Relaxed structures from a DFT study of these cases:
- an O vacancy with added N near the interface of amorphous Al2O3 on bixbyite In2O3(001)
- an O vacancy near the interface of amorphous Al2O3 on bixbyite In2O3(001)

They can include metastable forms and reference structures, such as a clean host or a free molecule. Learned potentials proposed many of the starting structures, and made any amorphous part.

A periodic cell (Al44In48NO137, charge +1), relaxed in r2SCAN:
230
Lattice="10.1571 0 0 0 10.1571 0 0 0 26.5713" pbc="T T T"
O 6.506 4.124 0.065
O 8.806 6.324 0.064
O 1.922 4.442 0.192
O 3.827 9.625 0.26
In 7.88 2.693 1.027
In 2.695 7.937 0.977
In 0.143 9.893 0.958
In 2.687 2.764 1.149
In 0.07 4.945 1.11
In 7.583 7.789 1.135
In 5.288 0.645 1.163
In 5.353 5.478 1.309
O 9.303 1.264 2.042
O 1.208 6.482 2.079
O 6.256 9.134 2.106
O 4.16 4.069 2.178
O 3.987 6.854 2.336
O 9.045 8.704 2.449
O 1.661 9.264 2.356
O 3.638 1.369 2.488
O 8.692 4.122 2.468
O 6.788 6.381 2.54
O 6.484 1.789 2.576
O 1.344 3.657 2.624
In 7.78 0.151 3.282
In 2.628 5.27 3.279
In 9.946 2.687 3.642
In 0.439 7.786 3.601
In 4.885 2.699 3.716
In 5.494 7.803 3.662
In 2.63 0.188 3.954
In 7.761 5.225 4.049
O 3.956 8.746 4.745
O 8.708 1.28 4.828
O 1.309 1.718 4.795
O 6.4 3.689 4.812
O 1.686 6.37 4.846
O 9.074 6.819 4.783
O 6.758 9.212 4.843
O 3.62 4.154 4.867
O 4.063 1.349 5.235
O 9.169 4.033 5.245
O 6.275 6.448 5.227
O 1.21 9.12 5.164
In 0.107 0.49 6.179
In 2.644 2.711 6.184
In 7.734 2.691 6.201
In 5.175 4.906 6.213
In 0.117 5.591 6.194
In 2.621 7.784 6.188
In 7.711 7.779 6.186
In 5.177 9.968 6.188
O 6.296 1.352 7.146
O 1.225 4.047 7.172
O 4.051 6.441 7.196
O 9.146 9.108 7.165
O 1.675 1.268 7.54
O 8.67 6.349 7.55
O 3.594 9.195 7.536
O 9.066 1.706 7.61
O 3.976 3.663 7.636
O 6.745 4.118 7.55
O 1.285 6.819 7.632
O 6.355 8.725 7.62
In 7.711 0.136 8.368
In 2.638 5.237 8.399
In 0.456 2.682 8.712
In 5.518 2.695 8.732
In 4.808 7.778 8.754
In 9.871 7.751 8.75
In 2.615 0.139 9.078
In 7.699 5.239 9.086
O 9.072 3.663 9.803
O 6.734 1.251 9.879
O 3.975 1.713 9.875
O 1.673 4.11 9.94
O 6.349 6.822 9.917
O 1.256 8.701 9.905
O 8.63 9.151 9.941
O 3.576 6.346 9.981
O 1.207 1.31 10.311
O 6.299 4.056 10.318
O 3.995 9.105 10.322
O 9.107 6.417 10.359
In 5.174 0.469 11.249
In 7.762 2.66 11.185
In 2.623 2.651 11.271
In 0.1 4.864 11.253
In 5.201 5.621 11.319
In 2.584 7.745 11.302
In 0.034 9.923 11.257
In 7.658 7.756 11.358
O 9.13 1.3 12.197
O 4.05 4.083 12.199
O 6.208 9.092 12.274
O 1.094 6.409 12.443
O 6.401 1.776 12.543
O 8.723 4.07 12.564
O 3.628 1.258 12.696
O 1.299 3.625 12.658
O 3.923 6.858 12.736
O 9.024 8.713 12.727
O 1.543 9.082 12.707
O 6.705 6.334 12.834
In 2.604 5.206 13.408
In 7.606 0.084 13.455
In 4.947 2.771 13.629
In 9.924 2.59 13.785
In 0.302 7.742 13.968
In 2.543 0.018 14.079
In 8.07 5.275 14.113
In 5.345 7.687 14.081
O 1.428 1.619 14.742
O 8.461 1.438 14.816
O 3.497 3.736 14.858
O 6.663 3.843 14.977
O 6.806 8.914 14.97
O 8.788 6.992 15.079
O 4.065 9.247 15.076
O 5.645 1.475 15.179
O 2.2 6.201 15.246
O 9.525 4.144 15.254
O 5.009 6.018 15.526
Al 7.173 2.22 15.624
Al 2.435 2.601 15.761
O 1.206 8.645 15.764
Al 4.756 0.325 16.12
Al 7.894 8.185 16.129
Al 3.397 5.148 16.229
Al 6 4.817 16.311
O 1.823 3.963 16.647
O 3.381 1.395 16.743
Al 0.172 4.582 16.734
Al 1.766 7.168 16.755
O 8.89 9.241 17.017
O 4.677 4.086 17.224
Al 0.392 9.483 17.19
O 7.442 4.994 17.337
O 0.288 6.247 17.318
O 7.239 2.284 17.377
O 6.844 7.581 17.457
O 5.726 10.134 17.506
O 3.096 6.26 17.626
O 0.861 0.867 17.727
Al 2.392 1.282 18.272
O 9.755 3.741 18.268
O 1.3 8.259 18.348
Al 7.99 3.537 18.415
Al 5.792 8.613 18.505
Al 6.703 1.031 18.572
Al 7.284 6.266 18.576
Al 4.227 3.432 18.774
O 4.095 8.344 18.797
O 2.516 2.929 18.921
Al 0.248 6.837 19.066
Al 3.938 6.548 19.191
Al 0.99 3.763 19.44
O 5.28 2.067 19.501
O 3.081 0.388 19.587
O 8.676 6.615 19.581
O 5.838 6.692 19.553
O 6.782 9.676 19.619
O 7.943 1.945 19.708
O 6.949 4.28 19.678
O 1.112 5.454 19.826
Al 2.498 8.83 19.812
O 4.182 4.775 19.869
O 2.929 7.171 20.562
Al 4.271 0.989 20.793
Al 6.642 2.789 20.792
O 0.356 7.647 20.831
O 0.506 2.769 20.857
Al 6.008 5.45 20.914
N 1.022 9.027 21.003
Al 9.108 2.042 21.138
Al 7.387 9.858 21.256
Al 8.729 6.741 21.464
O 3.426 2.37 21.643
Al 1.514 6.218 21.557
O 6.046 0.994 21.697
Al 3.913 4.28 21.666
O 8.931 0.413 21.76
O 5.64 3.806 21.825
O 3.908 9.482 21.763
O 7.613 8.251 21.924
O 7.989 3.013 22.012
O 7.402 5.679 21.951
O 4.63 5.969 21.962
O 2.237 4.535 22.068
Al 3.912 7.566 22.224
Al 1.692 2.756 22.289
O 10.025 5.752 22.26
Al 0.226 9.742 22.512
O 1.441 0.955 22.68
Al 2.951 0.102 23.047
O 2.365 7.172 22.979
Al 7.131 4.187 23.158
Al 5.821 1.152 23.523
Al 6.846 8.153 23.547
O 5.126 7.755 23.66
Al 10.09 4.882 23.775
O 0.071 8.518 23.827
O 0.846 3.304 23.892
O 4.143 1.009 23.996
O 6.874 9.928 24.011
O 6.289 2.697 24.136
O 8.49 4.562 24.343
O 6.149 5.227 24.306
O 7.948 7.229 24.506
Al 1.729 7.875 24.522
O 2.527 9.452 24.507
O 9.386 1.067 24.792
O 0.84 6.033 24.806
Al 4.862 6.382 24.85
O 3.958 4.653 24.992
Al 7.965 0.316 25.348
Al 0.302 2.294 25.33
Al 5.292 3.463 25.398
Al 2.389 5.327 25.402
Al 7.493 5.654 25.44
Al 9.466 7.735 25.36
Al 3.239 0.606 25.609
O 3.176 6.944 25.593
O 1.657 1.404 26.237
O 4.285 2.158 26.312
O 5.992 6.735 26.311
O 0.894 8.239 26.268
O 8.581 9.079 26.28
O 6.966 1.129 26.505
O 9.616 3.264 26.535

A periodic cell (Al44In48NO137, charge +4, net moment 1 μB), relaxed in HSE06:
230
Lattice="10.1571 0 0 0 10.1571 0 0 0 26.5713" pbc="T T T"
O 6.467 4.116 0.083
O 8.8 6.333 0.053
O 3.799 9.571 0.279
In 2.673 7.907 1.032
In 7.791 2.684 1.137
In 0.021 4.875 1.139
In 0.132 9.844 1.089
In 5.241 0.58 1.229
In 2.66 2.729 1.185
In 7.593 7.759 1.211
In 5.35 5.463 1.343
O 1.212 6.41 2.035
O 9.265 1.242 2.058
O 4.108 4.05 2.137
O 6.262 9.105 2.124
O 3.984 6.823 2.337
O 1.661 9.212 2.4
O 3.606 1.339 2.503
O 8.671 4.103 2.498
O 9.048 8.669 2.492
O 6.438 1.745 2.601
O 1.306 3.646 2.574
O 6.78 6.349 2.558
In 7.765 0.129 3.336
In 2.616 5.24 3.302
In 0.445 7.732 3.64
In 4.855 2.683 3.741
In 9.939 2.669 3.678
In 5.487 7.776 3.701
In 2.626 0.162 4.002
In 7.75 5.207 4.094
O 3.951 8.726 4.747
O 8.708 1.267 4.834
O 1.308 1.705 4.788
O 6.387 3.669 4.808
O 1.677 6.351 4.831
O 9.07 6.787 4.792
O 3.614 4.128 4.85
O 6.746 9.183 4.85
O 4.056 1.328 5.239
O 9.166 4.012 5.25
O 6.276 6.428 5.234
O 1.208 9.098 5.173
In 0.107 0.472 6.19
In 2.644 2.691 6.197
In 7.729 2.676 6.212
In 5.173 4.888 6.22
In 0.111 5.566 6.211
In 2.619 7.766 6.198
In 7.711 7.761 6.201
In 5.174 9.955 6.202
O 6.298 1.339 7.14
O 1.234 4.029 7.165
O 4.048 6.426 7.183
O 9.14 9.092 7.151
O 1.674 1.253 7.525
O 6.748 4.108 7.542
O 8.676 6.336 7.547
O 3.599 9.178 7.522
O 9.071 1.691 7.602
O 3.983 3.654 7.62
O 1.285 6.791 7.614
O 6.357 8.717 7.614
In 7.713 0.127 8.351
In 2.644 5.223 8.385
In 0.46 2.671 8.696
In 5.529 2.69 8.719
In 9.879 7.739 8.731
In 4.816 7.763 8.733
In 2.627 0.132 9.054
In 7.711 5.226 9.076
O 9.088 3.659 9.791
O 6.752 1.252 9.866
O 3.991 1.705 9.851
O 1.682 4.106 9.926
O 6.354 6.804 9.899
O 1.264 8.699 9.857
O 8.64 9.145 9.908
O 3.591 6.331 9.962
O 1.231 1.315 10.282
O 6.319 4.046 10.304
O 9.117 6.41 10.35
O 4.008 9.1 10.291
In 5.197 0.462 11.196
In 2.647 2.657 11.228
In 7.781 2.661 11.16
In 0.116 4.851 11.224
In 2.602 7.739 11.241
In 0.036 9.942 11.184
In 5.216 5.606 11.289
In 7.655 7.758 11.306
O 9.153 1.304 12.175
O 4.082 4.076 12.196
O 6.22 9.097 12.239
O 1.122 6.385 12.417
O 6.425 1.778 12.529
O 1.338 3.607 12.648
O 8.765 4.054 12.556
O 1.544 9.089 12.604
O 3.673 1.268 12.654
O 3.928 6.855 12.713
O 9 8.741 12.665
O 6.718 6.322 12.82
In 7.622 0.122 13.394
In 2.634 5.189 13.368
In 4.975 2.749 13.6
In 9.963 2.574 13.758
In 0.265 7.747 13.8
In 2.585 0.004 13.941
In 5.375 7.692 13.991
In 8.101 5.249 14.076
O 1.484 1.565 14.735
O 8.486 1.446 14.797
O 3.561 3.72 14.855
O 6.768 8.96 14.914
O 8.798 6.984 15.009
O 4.051 9.265 15.041
O 6.767 3.856 15.066
O 5.686 1.51 15.212
O 9.597 4.126 15.251
O 2.297 6.09 15.255
O 1.236 8.546 15.537
O 5.079 6.053 15.585
Al 7.228 2.206 15.665
Al 2.495 2.579 15.711
Al 7.932 8.239 15.973
Al 4.804 0.303 16.059
Al 3.494 5.114 16.222
Al 6.083 4.863 16.337
Al 1.812 7.114 16.619
O 1.896 3.871 16.703
Al 0.258 4.503 16.72
O 3.462 1.436 16.779
O 8.961 9.308 16.788
Al 0.461 9.496 16.854
O 4.771 4.061 17.21
O 0.388 6.167 17.346
O 7.545 5.032 17.389
O 7.002 7.686 17.411
O 7.293 2.186 17.477
O 5.642 10.048 17.524
O 0.874 0.822 17.602
O 3.139 6.204 17.677
O 1.414 8.323 18.022
Al 2.384 1.227 18.192
Al 7.984 3.573 18.346
O 9.756 3.673 18.282
Al 7.597 6.438 18.462
Al 5.798 8.514 18.464
Al 6.628 0.929 18.624
Al 4.215 3.233 18.615
O 2.497 2.8 18.98
O 4.147 8.115 18.997
Al 0.554 6.723 19.054
Al 4.128 6.325 19.202
O 6.031 6.456 19.288
Al 0.962 3.625 19.448
Al 2.534 8.712 19.381
O 3.037 0.238 19.483
O 5.204 1.922 19.505
O 8.922 6.721 19.648
O 9.488 9.409 19.623
O 6.979 3.983 19.726
O 6.606 9.545 19.67
O 4.235 4.54 19.784
N 0.193 10.136 19.8
O 1.22 5.28 19.901
O 7.819 1.512 20.016
O 1.602 7.581 20.374
Al 4.216 0.822 20.749
Al 5.978 5.308 20.703
Al 6.555 2.64 20.883
O 0.419 2.758 20.933
O 4.356 6.441 21.124
Al 7.45 9.946 21.177
Al 9.04 2.006 21.289
Al 3.8 3.917 21.444
Al 8.552 6.72 21.48
O 3.299 2.176 21.611
Al 1.589 6.138 21.585
O 5.938 0.96 21.76
O 5.505 3.861 21.821
O 3.758 9.464 21.775
O 7.259 5.65 21.854
O 7.629 8.289 21.903
O 8.941 0.419 22.053
O 7.873 2.988 22.09
O 2.307 4.466 22.124
O 10.028 5.979 22.205
Al 3.987 7.705 22.291
Al 1.584 2.722 22.351
O 1.341 0.945 22.808
O 2.419 7.182 22.883
Al 2.893 0.149 23.086
Al 7.03 4.199 23.192
Al 10.053 0.06 23.428
Al 6.872 8.189 23.549
Al 5.776 1.147 23.582
O 5.161 7.678 23.617
Al 10.046 4.972 23.732
O 0.706 3.327 23.849
O 0.065 8.556 23.941
O 4.096 1.003 24.033
O 6.86 9.941 24.079
O 6.19 2.729 24.153
O 8.449 4.647 24.27
O 6.123 5.32 24.251
O 7.967 7.275 24.506
Al 1.728 7.824 24.539
O 2.513 9.412 24.502
O 0.906 6.037 24.72
O 9.402 1.048 24.77
Al 4.861 6.371 24.951
O 4.008 4.651 25.198
Al 0.325 2.42 25.439
Al 2.383 5.274 25.445
Al 7.46 5.701 25.429
Al 7.907 0.332 25.453
Al 5.248 3.364 25.531
Al 9.449 7.75 25.463
O 3.152 6.914 25.582
Al 3.197 0.563 25.661
O 1.596 1.356 26.231
O 6.009 6.734 26.334
O 0.892 8.21 26.312
O 8.578 9.118 26.341
O 4.226 2.081 26.358
O 6.882 1.181 26.513
O 9.416 3.245 26.523
O 1.683 4.148 26.512

A periodic cell (Al44In48NO137, charge +3, net moment 2 μB), relaxed in HSE06:
230
Lattice="10.1571 0 0 0 10.1571 0 0 0 26.5713" pbc="T T T"
O 6.479 4.134 0.084
O 1.774 4.315 0.065
O 8.793 6.342 0.073
O 3.798 9.628 0.269
In 2.686 7.939 1.011
In 7.818 2.699 1.107
In 0.037 4.903 1.141
In 0.116 9.838 1.095
In 5.255 0.625 1.198
In 2.673 2.767 1.162
In 7.576 7.781 1.19
In 5.342 5.488 1.331
O 9.273 1.252 2.065
O 1.199 6.447 2.073
O 6.253 9.13 2.117
O 4.122 4.078 2.156
O 3.979 6.854 2.334
O 1.665 9.235 2.396
O 3.612 1.37 2.493
O 8.678 4.116 2.486
O 9.034 8.68 2.495
O 6.447 1.771 2.588
O 1.316 3.654 2.599
O 6.774 6.371 2.555
In 7.757 0.149 3.328
In 2.612 5.259 3.3
In 0.443 7.749 3.645
In 4.859 2.703 3.732
In 9.944 2.68 3.674
In 5.486 7.796 3.693
In 2.631 0.183 3.99
In 7.751 5.22 4.082
O 8.708 1.278 4.835
O 1.31 1.713 4.799
O 6.391 3.683 4.809
O 9.07 6.799 4.798
O 3.952 8.742 4.753
O 3.615 4.144 4.859
O 1.681 6.362 4.85
O 6.746 9.197 4.851
O 4.061 1.343 5.236
O 9.165 4.026 5.247
O 6.275 6.442 5.233
O 1.212 9.111 5.174
In 0.109 0.482 6.193
In 2.646 2.703 6.199
In 7.731 2.687 6.212
In 5.174 4.9 6.221
In 0.112 5.577 6.215
In 2.621 7.779 6.203
In 7.711 7.771 6.203
In 5.175 9.967 6.204
O 6.302 1.348 7.144
O 1.233 4.039 7.172
O 4.051 6.437 7.193
O 9.144 9.101 7.161
O 1.678 1.261 7.537
O 6.749 4.117 7.545
O 3.6 9.188 7.534
O 9.073 1.7 7.605
O 3.985 3.663 7.627
O 8.676 6.346 7.554
O 1.286 6.806 7.627
O 6.357 8.726 7.618
In 7.718 0.132 8.36
In 2.645 5.234 8.395
In 0.463 2.675 8.707
In 5.53 2.697 8.726
In 9.88 7.747 8.747
In 4.818 7.772 8.747
In 2.629 0.138 9.071
In 7.712 5.232 9.084
O 9.088 3.661 9.796
O 6.751 1.255 9.867
O 3.994 1.71 9.859
O 1.682 4.11 9.93
O 6.359 6.816 9.909
O 1.268 8.701 9.894
O 8.645 9.148 9.925
O 3.591 6.343 9.972
O 1.23 1.311 10.297
O 6.319 4.053 10.309
O 4.011 9.106 10.309
O 9.119 6.411 10.353
In 5.205 0.466 11.216
In 2.646 2.66 11.239
In 7.783 2.657 11.168
In 0.117 4.86 11.237
In 0.045 9.929 11.224
In 5.22 5.618 11.3
In 2.605 7.744 11.276
In 7.668 7.757 11.333
O 9.15 1.297 12.181
O 4.078 4.084 12.192
O 6.231 9.098 12.26
O 1.119 6.401 12.431
O 6.429 1.772 12.53
O 1.329 3.615 12.646
O 8.759 4.057 12.553
O 3.671 1.276 12.656
O 3.94 6.859 12.724
O 9.031 8.723 12.697
O 1.559 9.08 12.681
O 6.722 6.329 12.821
In 7.624 0.085 13.432
In 2.63 5.196 13.371
In 4.981 2.766 13.598
In 9.953 2.566 13.757
In 0.302 7.75 13.895
In 2.606 0.031 13.986
In 5.375 7.681 14.044
In 8.09 5.254 14.077
O 1.469 1.585 14.72
O 8.483 1.418 14.805
O 3.545 3.723 14.85
O 6.71 3.852 14.995
O 8.819 6.964 15.033
O 6.826 8.896 14.955
O 4.085 9.276 15.048
O 5.675 1.502 15.181
O 9.527 4.089 15.248
O 2.249 6.123 15.23
O 5.046 6.018 15.549
Al 7.216 2.224 15.62
Al 2.478 2.584 15.712
O 1.224 8.566 15.728
Al 4.785 0.341 16.091
Al 7.933 8.152 16.077
Al 3.453 5.116 16.201
Al 6.038 4.815 16.317
O 3.41 1.41 16.747
O 1.844 3.894 16.651
Al 0.2 4.506 16.7
Al 1.789 7.094 16.673
O 8.937 9.163 17.007
Al 0.429 9.443 17.103
O 4.716 4.082 17.239
O 0.306 6.183 17.269
O 7.281 2.277 17.393
O 7.464 4.996 17.378
O 5.753 0 17.493
O 6.9 7.575 17.453
O 3.092 6.206 17.621
O 0.89 0.779 17.757
Al 2.4 1.303 18.237
O 9.77 3.749 18.295
O 1.337 8.202 18.311
Al 7.998 3.546 18.416
Al 5.869 8.639 18.436
Al 6.712 1.041 18.579
Al 7.316 6.284 18.583
O 4.182 8.281 18.674
Al 4.232 3.41 18.76
Al 0.247 6.78 18.944
O 2.511 2.923 18.959
Al 3.986 6.493 19.146
O 3.127 0.353 19.518
O 5.272 2.055 19.523
Al 0.993 3.784 19.457
O 5.856 6.643 19.548
Al 2.683 8.779 19.529
O 8.716 6.662 19.614
O 6.801 9.67 19.619
O 6.962 4.234 19.708
O 7.94 1.894 19.758
O 4.181 4.749 19.873
O 1.091 5.509 19.868
O 2.932 7.228 20.489
Al 4.248 0.981 20.797
Al 6.63 2.766 20.811
O 0.341 7.973 20.769
N 0.997 9.034 20.752
O 0.484 2.798 20.878
Al 5.965 5.403 20.894
Al 9.095 2.046 21.157
Al 7.405 9.876 21.262
Al 8.594 6.735 21.486
Al 1.574 6.197 21.568
O 6.031 0.97 21.717
O 3.367 2.343 21.661
Al 3.894 4.259 21.666
O 8.97 0.417 21.849
O 5.603 3.781 21.834
O 3.828 9.507 21.762
O 7.345 5.644 21.949
O 4.574 5.972 21.935
O 7.577 8.256 21.936
O 7.965 2.994 22.046
O 2.221 4.544 22.081
O 10.026 5.935 22.226
Al 3.913 7.599 22.222
Al 1.652 2.771 22.307
O 1.371 0.981 22.77
O 2.311 7.279 22.901
Al 2.912 0.131 23.067
Al 7.092 4.18 23.186
Al 10.063 0.074 23.307
Al 5.801 1.162 23.541
Al 6.825 8.172 23.578
Al 10.064 4.968 23.734
O 5.107 7.763 23.655
O 0.766 3.347 23.857
O 0.026 8.598 23.932
O 4.128 0.999 24.008
O 6.892 9.953 24.033
O 6.259 2.71 24.157
O 8.479 4.623 24.313
O 6.135 5.257 24.301
O 7.94 7.268 24.531
Al 1.707 7.883 24.542
O 2.476 9.476 24.517
O 9.395 1.056 24.666
O 0.861 6.076 24.754
Al 4.853 6.387 24.88
O 3.96 4.669 25.065
Al 7.929 0.336 25.408
Al 0.309 2.384 25.364
Al 2.371 5.332 25.426
Al 7.467 5.683 25.449
Al 9.444 7.746 25.445
Al 5.27 3.447 25.454
Al 3.213 0.619 25.631
O 3.149 6.952 25.575
O 1.624 1.43 26.193
O 4.257 2.144 26.327
O 5.983 6.74 26.321
O 0.883 8.237 26.315
O 8.584 9.13 26.325
O 6.934 1.171 26.512
O 9.49 3.228 26.521

A periodic cell (Al44In48NO137, charge +2, net moment 1 μB), relaxed in HSE06:
230
Lattice="10.1571 0 0 0 10.1571 0 0 0 26.5713" pbc="T T T"
O 6.51 4.11 0.068
O 1.869 4.365 0.149
O 8.806 6.302 0.071
O 3.832 9.605 0.254
In 7.875 2.658 1.039
In 2.709 7.917 1
In 5.308 0.616 1.14
In 2.695 2.73 1.138
In 0.065 4.865 1.103
In 0.128 9.803 1.068
In 7.588 7.763 1.158
In 5.359 5.452 1.325
O 9.302 1.219 2.061
O 1.196 6.42 2.087
O 6.27 9.113 2.099
O 4.147 4.048 2.161
O 3.992 6.828 2.335
O 8.701 4.083 2.448
O 1.68 9.213 2.387
O 3.643 1.34 2.476
O 6.479 1.754 2.547
O 6.79 6.353 2.544
O 9.043 8.656 2.484
O 1.34 3.608 2.602
In 7.774 0.131 3.304
In 2.616 5.231 3.283
In 0.454 7.729 3.631
In 4.882 2.676 3.707
In 9.956 2.655 3.654
In 5.497 7.782 3.673
In 2.644 0.169 3.97
In 7.769 5.2 4.052
O 3.966 8.729 4.749
O 8.714 1.263 4.828
O 1.319 1.693 4.799
O 6.404 3.666 4.793
O 9.077 6.785 4.794
O 6.756 9.186 4.84
O 3.627 4.126 4.853
O 1.694 6.342 4.852
O 4.072 1.331 5.226
O 9.174 4.014 5.231
O 6.285 6.427 5.221
O 1.219 9.098 5.167
In 0.117 0.472 6.186
In 2.654 2.695 6.188
In 7.738 2.678 6.2
In 5.179 4.892 6.205
In 0.118 5.57 6.207
In 2.628 7.769 6.195
In 7.715 7.76 6.193
In 5.182 9.956 6.194
O 6.305 1.341 7.14
O 1.237 4.034 7.168
O 4.059 6.431 7.192
O 9.145 9.097 7.16
O 1.679 1.261 7.538
O 6.753 4.112 7.538
O 3.6 9.185 7.534
O 9.077 1.697 7.6
O 3.987 3.66 7.622
O 8.68 6.343 7.553
O 1.288 6.805 7.628
O 6.36 8.72 7.614
In 7.718 0.132 8.362
In 2.649 5.234 8.394
In 0.459 2.679 8.707
In 5.532 2.698 8.723
In 9.882 7.749 8.749
In 4.814 7.776 8.751
In 2.628 0.142 9.075
In 7.707 5.237 9.083
O 9.083 3.667 9.801
O 6.75 1.264 9.867
O 3.988 1.722 9.862
O 1.675 4.12 9.928
O 6.357 6.825 9.914
O 1.263 8.708 9.905
O 8.647 9.155 9.929
O 3.584 6.356 9.975
O 1.225 1.318 10.3
O 6.31 4.065 10.306
O 4.005 9.117 10.314
O 9.113 6.42 10.352
In 5.193 0.484 11.226
In 2.635 2.676 11.246
In 7.773 2.673 11.179
In 0.11 4.876 11.246
In 0.04 9.938 11.242
In 5.212 5.633 11.309
In 2.596 7.758 11.293
In 7.667 7.769 11.345
O 9.144 1.315 12.188
O 4.06 4.106 12.196
O 6.232 9.119 12.252
O 1.105 6.425 12.447
O 6.407 1.795 12.533
O 1.313 3.64 12.644
O 8.74 4.085 12.56
O 3.648 1.293 12.662
O 3.932 6.875 12.73
O 9.033 8.733 12.712
O 1.551 9.098 12.707
O 6.712 6.351 12.825
In 7.618 0.102 13.437
In 2.611 5.222 13.398
In 4.953 2.788 13.609
In 9.934 2.607 13.774
In 2.574 0.07 14.018
In 0.303 7.771 13.95
In 8.078 5.288 14.097
In 5.353 7.702 14.065
O 1.45 1.639 14.73
O 8.452 1.464 14.795
O 3.513 3.759 14.852
O 6.678 3.878 14.984
O 6.809 8.924 14.95
O 8.794 7.005 15.06
O 4.063 9.299 15.051
O 5.637 1.52 15.185
O 9.533 4.156 15.249
O 2.213 6.195 15.249
O 5.018 6.046 15.535
Al 7.175 2.249 15.615
Al 2.45 2.629 15.747
O 1.199 8.623 15.786
Al 4.748 0.362 16.11
Al 7.896 8.197 16.108
Al 3.415 5.172 16.223
Al 6.005 4.842 16.313
O 1.83 3.972 16.653
Al 0.181 4.589 16.723
Al 1.769 7.161 16.738
O 3.374 1.428 16.755
O 8.894 9.234 17.012
O 4.679 4.113 17.226
Al 0.391 9.48 17.182
O 0.301 6.252 17.329
O 7.24 2.301 17.375
O 7.438 5.022 17.355
O 5.703 0 17.508
O 6.846 7.611 17.457
O 3.102 6.289 17.631
O 0.846 0.853 17.754
Al 2.371 1.309 18.263
O 9.748 3.769 18.271
Al 7.98 3.564 18.405
O 1.288 8.285 18.405
Al 5.794 8.639 18.496
Al 6.695 1.05 18.564
Al 7.296 6.308 18.574
Al 4.21 3.446 18.76
O 4.107 8.358 18.85
O 2.497 2.95 18.933
Al 0.247 6.854 19.051
Al 3.936 6.556 19.201
Al 0.973 3.792 19.442
O 5.261 2.08 19.504
O 5.84 6.688 19.545
O 3.041 0.41 19.592
O 8.686 6.655 19.599
O 6.786 9.693 19.61
O 7.928 1.947 19.711
O 6.949 4.279 19.688
Al 2.538 8.841 19.814
O 4.165 4.783 19.864
O 1.075 5.489 19.865
O 2.877 7.18 20.565
Al 4.25 1.014 20.783
Al 6.63 2.8 20.783
O 0.492 2.789 20.858
Al 6.01 5.454 20.9
O 0.268 7.805 20.852
Al 9.091 2.06 21.122
N 0.948 8.972 21.143
Al 7.384 9.87 21.25
Al 8.699 6.776 21.483
Al 3.913 4.285 21.649
Al 1.531 6.188 21.578
O 6.015 0.974 21.698
O 3.412 2.379 21.651
O 3.808 9.466 21.732
O 8.943 0.425 21.752
O 5.63 3.817 21.821
O 4.617 5.985 21.934
O 7.588 8.265 21.934
O 7.968 3.01 22.013
O 7.394 5.689 21.951
O 2.242 4.542 22.078
Al 3.9 7.566 22.242
Al 1.683 2.774 22.28
O 10.029 5.82 22.265
O 1.443 0.994 22.727
O 2.337 7.195 22.967
Al 0.05 10 22.969
Al 2.937 0.11 23.053
Al 7.113 4.196 23.155
Al 5.825 1.149 23.524
Al 6.832 8.144 23.557
O 5.11 7.752 23.669
Al 10.076 4.903 23.768
O 0.802 3.311 23.853
O 0.049 8.49 23.913
O 4.156 0.964 23.997
O 6.895 9.927 23.998
O 6.274 2.701 24.128
O 8.478 4.583 24.33
O 6.138 5.236 24.3
O 9.477 0.922 24.518
O 7.929 7.245 24.542
Al 1.719 7.853 24.549
O 2.49 9.447 24.497
O 0.85 6.022 24.807
Al 4.859 6.375 24.877
O 3.969 4.65 25.047
Al 8.016 0.287 25.311
Al 0.319 2.239 25.258
Al 5.298 3.447 25.416
Al 2.388 5.311 25.425
Al 7.473 5.652 25.446
Al 9.466 7.696 25.419
Al 3.24 0.582 25.607
O 3.167 6.931 25.595
O 1.669 1.399 26.169
O 4.305 2.125 26.312
O 5.988 6.713 26.329
O 0.907 8.21 26.317
O 8.618 9.091 26.303
O 7.023 1.12 26.452
O 9.577 3.137 26.467
